Relaxed structures from a DFT study of the reaction BH3(g) → BH2* + H* (dissociative adsorption; BH2 goes to the Si atom and H to the Ge atom) at the two atoms of one dimer (bare Si and bare Ge) on clean Si0.5Ge0.5(001)-2×1, strained to the lattice of Si (−2.0%)

They can include metastable forms and reference structures, such as a clean host or a free molecule. Learned potentials proposed many of the starting structures, and made any amorphous part.

A slab (BGe56H35Si56), relaxed in r2SCAN+rVV10 with the first 64 atoms held:
148
Lattice="15.3748 0 0 0 15.3748 0 0 0 25" pbc="T T F"
H 1.922 0.803 6.033
H 5.766 0.766 6
H 9.609 0.803 6.033
H 13.453 0.766 6
H 1.922 3.04 6.033
H 9.609 3.04 6.033
H 5.766 3.078 6
H 13.453 3.078 6
H 1.922 4.647 6.033
H 5.766 4.647 6.033
H 9.609 4.61 6
H 13.453 4.61 6
H 1.922 6.884 6.033
H 5.766 6.884 6.033
H 9.609 6.921 6
H 13.453 6.921 6
H 1.922 8.453 6
H 5.766 8.453 6
H 9.609 8.453 6
H 13.453 8.491 6.033
H 13.453 10.728 6.033
H 1.922 10.765 6
H 5.766 10.765 6
H 9.609 10.765 6
H 1.922 12.335 6.033
H 5.766 12.335 6.033
H 9.609 12.297 6
H 13.453 12.335 6.033
H 1.922 14.571 6.033
H 5.766 14.571 6.033
H 9.609 14.609 6
H 13.453 14.571 6.033
Si 1.922 1.922 7.018
Ge 5.766 1.922 7.018
Si 9.609 1.922 7.018
Ge 13.453 1.922 7.018
Si 1.922 5.766 7.018
Si 5.766 5.766 7.018
Ge 9.609 5.766 7.018
Ge 13.453 5.766 7.018
Ge 1.922 9.609 7.018
Ge 5.766 9.609 7.018
Ge 9.609 9.609 7.018
Si 13.453 9.609 7.018
Si 1.922 13.453 7.018
Si 5.766 13.453 7.018
Ge 9.609 13.453 7.018
Si 13.453 13.453 7.018
Si 0 1.922 8.424
Ge 3.844 1.922 8.424
Si 7.687 1.922 8.424
Ge 11.531 1.922 8.424
Ge 0 5.766 8.424
Si 3.844 5.766 8.424
Ge 7.687 5.766 8.424
Ge 11.531 5.766 8.424
Ge 0 9.609 8.424
Si 3.844 9.609 8.424
Si 7.687 9.609 8.424
Si 11.531 9.609 8.424
Ge 0 13.453 8.424
Ge 3.844 13.453 8.424
Si 7.687 13.453 8.424
Si 11.531 13.453 8.424
Si 7.669 0 9.791
Si 15.322 0.03 9.812
Ge 7.67 3.813 9.827
Si 11.606 3.843 9.826
Ge 15.33 3.815 9.844
Si 3.892 3.867 9.787
Ge 3.827 7.689 9.822
Ge 11.54 7.719 9.85
Si 15.34 7.687 9.83
Ge 3.876 11.503 9.834
Si 7.696 11.529 9.764
Si 11.563 11.532 9.775
Si 15.366 11.532 9.815
Ge 3.836 -0.001 9.874
Ge 7.673 7.715 9.851
Ge 11.547 15.343 9.862
Si 1.851 0.031 11.147
Ge 1.978 3.815 11.144
Ge 9.662 3.796 11.147
Si 1.867 7.719 11.147
Si 1.906 11.512 11.119
Si 9.62 11.528 11.066
Si 9.603 7.723 11.197
Si 9.558 15.348 11.157
Si 13.47 0.006 11.297
Ge 5.749 3.839 11.311
Si 13.444 3.833 11.312
Ge 5.742 7.702 11.339
Ge 13.471 7.712 11.336
Ge 5.837 11.53 11.287
Ge 13.469 11.54 11.275
Ge 5.792 15.368 11.32
Si 9.595 13.406 12.449
Si 1.926 1.897 12.526
Si 9.605 1.869 12.517
Ge 1.919 5.788 12.535
Ge 9.67 5.761 12.524
Si 1.905 9.632 12.473
Si 9.651 9.668 12.466
Ge 1.909 13.449 12.49
Si 13.446 1.92 12.683
Si 13.502 13.481 12.7
Ge 5.723 1.921 12.817
Ge 13.472 5.737 12.8
Ge 5.747 5.764 12.808
Ge 5.749 9.632 12.815
Si 13.472 9.645 12.76
Ge 5.796 13.433 12.815
Ge 0.042 1.859 14.044
Si 0.095 9.541 14.007
Si 3.674 9.714 14.043
Si 7.839 9.672 14.017
Ge 11.445 9.726 14.049
Ge 11.475 13.325 13.972
Ge 7.797 1.771 14.116
Si 3.691 2.004 14.086
Ge 11.48 2.059 14.058
Ge 7.794 5.783 14.144
Si 0.094 5.904 14.118
Si 3.745 13.282 14.076
Si 7.851 13.537 14.068
Si 0.051 13.563 14.066
Ge 3.758 5.641 14.22
Ge 11.446 5.685 14.174
Si 0.956 3.885 14.85
Si 2.802 7.704 14.821
Si 0.949 11.556 14.781
Si 8.821 11.593 14.856
Ge 2.857 15.316 14.883
Ge 10.555 15.362 14.855
Ge 8.82 3.78 15.018
Si 8.676 7.773 15.06
Ge 11.079 7.744 15.429
Si 0.576 7.758 15.517
Si 8.274 15.293 15.607
Si 11.117 3.822 15.684
Ge 3.222 11.498 15.668
Ge 11.091 11.563 15.715
Ge 0.476 15.363 15.69
Ge 3.215 3.747 15.756
H 8.34 7.833 16.632
B 9.69 7.826 17.03
H 9.669 6.8 17.643
H 9.695 8.889 17.578

A slab (BGe56H35Si56), relaxed in r2SCAN+rVV10 with the first 64 atoms held:
148
Lattice="15.3748 0 0 0 15.3748 0 0 0 25" pbc="T T F"
H 1.922 0.803 6.033
H 5.766 0.766 6
H 9.609 0.803 6.033
H 13.453 0.766 6
H 1.922 3.04 6.033
H 9.609 3.04 6.033
H 5.766 3.078 6
H 13.453 3.078 6
H 1.922 4.647 6.033
H 5.766 4.647 6.033
H 9.609 4.61 6
H 13.453 4.61 6
H 1.922 6.884 6.033
H 5.766 6.884 6.033
H 9.609 6.921 6
H 13.453 6.921 6
H 1.922 8.453 6
H 5.766 8.453 6
H 9.609 8.453 6
H 13.453 8.491 6.033
H 13.453 10.728 6.033
H 1.922 10.765 6
H 5.766 10.765 6
H 9.609 10.765 6
H 1.922 12.335 6.033
H 5.766 12.335 6.033
H 9.609 12.297 6
H 13.453 12.335 6.033
H 1.922 14.571 6.033
H 5.766 14.571 6.033
H 9.609 14.609 6
H 13.453 14.571 6.033
Si 1.922 1.922 7.018
Ge 5.766 1.922 7.018
Si 9.609 1.922 7.018
Ge 13.453 1.922 7.018
Si 1.922 5.766 7.018
Si 5.766 5.766 7.018
Ge 9.609 5.766 7.018
Ge 13.453 5.766 7.018
Ge 1.922 9.609 7.018
Ge 5.766 9.609 7.018
Ge 9.609 9.609 7.018
Si 13.453 9.609 7.018
Si 1.922 13.453 7.018
Si 5.766 13.453 7.018
Ge 9.609 13.453 7.018
Si 13.453 13.453 7.018
Si 0 1.922 8.424
Ge 3.844 1.922 8.424
Si 7.687 1.922 8.424
Ge 11.531 1.922 8.424
Ge 0 5.766 8.424
Si 3.844 5.766 8.424
Ge 7.687 5.766 8.424
Ge 11.531 5.766 8.424
Ge 0 9.609 8.424
Si 3.844 9.609 8.424
Si 7.687 9.609 8.424
Si 11.531 9.609 8.424
Ge 0 13.453 8.424
Ge 3.844 13.453 8.424
Si 7.687 13.453 8.424
Si 11.531 13.453 8.424
Si 7.663 -0.001 9.789
Si 15.317 0.028 9.814
Ge 7.681 3.822 9.842
Si 11.608 3.848 9.832
Ge 15.34 3.813 9.841
Si 3.895 3.866 9.786
Ge 3.825 7.688 9.816
Ge 7.652 7.713 9.849
Ge 11.539 7.717 9.843
Si 15.346 7.685 9.824
Ge 3.877 11.504 9.833
Si 7.696 11.528 9.77
Si 11.561 11.532 9.778
Si 15.371 11.533 9.813
Ge 3.829 -0.001 9.871
Ge 11.545 15.342 9.863
Si 1.846 0.03 11.147
Ge 1.983 3.813 11.146
Si 1.869 7.718 11.144
Si 1.908 11.511 11.121
Si 9.623 11.541 11.08
Ge 9.679 3.825 11.183
Si 9.595 7.74 11.172
Si 9.553 15.357 11.153
Ge 5.746 3.837 11.313
Si 13.454 3.813 11.304
Ge 5.723 7.697 11.343
Ge 13.473 7.704 11.319
Ge 5.833 11.525 11.29
Ge 13.474 11.543 11.267
Ge 5.783 15.364 11.315
Si 13.465 15.372 11.301
Si 1.921 1.895 12.527
Si 9.594 1.874 12.52
Ge 1.925 5.789 12.532
Si 1.91 9.629 12.472
Si 9.608 9.66 12.463
Ge 1.904 13.449 12.492
Si 9.586 13.421 12.462
Ge 9.626 5.828 12.569
Si 13.442 1.909 12.689
Si 13.502 9.634 12.731
Si 13.495 13.472 12.708
Ge 5.714 1.914 12.81
Ge 13.509 5.726 12.772
Ge 5.743 5.755 12.811
Ge 5.746 9.629 12.815
Ge 5.785 13.433 12.811
Ge 0.039 1.852 14.048
Si 0.104 9.536 14.005
Si 7.819 9.575 14.017
Si 3.675 9.705 14.043
Ge 11.474 9.72 13.997
Ge 11.469 13.287 13.985
Ge 7.782 1.777 14.112
Si 3.686 1.997 14.086
Ge 11.465 2.017 14.05
Si 0.109 5.897 14.117
Si 3.739 13.274 14.079
Si 7.832 13.538 14.072
Si 0.048 13.558 14.069
Ge 3.755 5.639 14.221
Ge 11.523 5.583 14.186
Ge 7.751 5.904 14.174
Si 0.962 3.875 14.849
Si 2.804 7.7 14.831
Si 8.725 11.543 14.826
Si 0.953 11.554 14.78
Ge 10.638 7.672 14.943
Ge 2.853 15.309 14.885
Ge 10.543 15.323 14.867
Ge 8.722 3.839 14.98
Si 0.569 7.754 15.52
Si 8.271 7.817 15.528
Si 8.26 15.298 15.612
Si 11.025 3.761 15.674
Ge 3.223 11.488 15.67
Ge 11.01 11.512 15.697
Ge 0.472 15.357 15.695
Ge 3.219 3.744 15.757
H 6.225 8.08 16.902
B 7.374 8.017 17.311
H 7.787 9.069 17.746
H 7.62 7.028 17.956
